Relaxed surfaces of TaN20W11Ti8 (P4mm)

Miller indices refer to the conventional cell with roughly a = 4.2 Å, c = 25.0 Å. A slab's termination, or an adsorbate's site, needn't be the most stable one. Unless it was free, the lattice is the bulk crystal's, which may come from another functional.

A (001) slab (20 N, 1 Ta, 8 Ti and 11 W atoms), relaxed in r2SCAN with the first 25 atoms held:
40
Lattice="4.1547 0 0 0 4.1547 0 0 0 37.8568" pbc="T T F"
W 2.077 0 11.744
W 0 2.077 11.744
N 0 0 11.778
N 2.077 0 13.796
N 0 2.077 13.796
W 2.077 2.077 13.792
N 0 0 15.829
W 2.077 0 15.827
W 0 2.077 15.827
N 2.077 0 17.875
N 0 2.077 17.875
W 2.077 2.077 17.877
N 0 0 19.929
W 2.077 0 19.906
W 0 2.077 19.906
N 2.077 0 21.957
N 0 2.077 21.957
W 2.077 2.077 21.994
N 0 0 24.01
W 2.077 0 23.959
W 0 2.077 23.959
Ti 0 0 26.134
N 2.077 0 26.118
N 0 2.077 26.118
Ti 2.077 2.077 26.172
N 0 0 7.366
N 2.077 2.077 7.625
Ti 2.077 0 7.745
Ti 0 2.077 7.745
N 2.077 0 9.673
N 0 2.077 9.673
Ta 2.077 2.077 9.767
Ti 2.077 0 28.227
Ti 0 2.077 28.227
N 2.077 2.077 28.249
N 0 0 28.29
Ti 0 0 30.275
Ti 2.077 2.077 30.26
N 2.077 0 30.445
N 0 2.077 30.445

A (001) slab (20 N, 1 Ta, 8 Ti and 11 W atoms), relaxed in r2SCAN with the first 24 atoms held:
40
Lattice="4.1547 0 0 0 4.1547 0 0 0 37.7783" pbc="T T F"
N 2.077 0 11.747
N 0 2.077 11.747
Ta 2.077 2.077 11.798
N 0 0 13.83
W 2.077 0 13.796
W 0 2.077 13.796
N 2.077 0 15.848
N 0 2.077 15.848
W 2.077 2.077 15.844
N 0 0 17.88
W 2.077 0 17.879
W 0 2.077 17.879
N 2.077 0 19.927
N 0 2.077 19.927
W 2.077 2.077 19.929
N 0 0 21.981
W 2.077 0 21.958
W 0 2.077 21.958
N 2.077 0 24.009
N 0 2.077 24.009
W 2.077 2.077 24.046
W 2.077 0 26.011
W 0 2.077 26.011
N 0 0 26.062
N 2.077 0 7.438
N 0 2.077 7.438
Ti 0 0 7.554
Ti 2.077 2.077 7.639
N 0 0 9.457
N 2.077 2.077 9.645
Ti 2.077 0 9.782
Ti 0 2.077 9.782
Ti 0 0 28.146
N 2.077 0 28.182
N 0 2.077 28.182
Ti 2.077 2.077 28.165
Ti 2.077 0 30.172
Ti 0 2.077 30.172
N 2.077 2.077 30.314
N 0 0 30.391
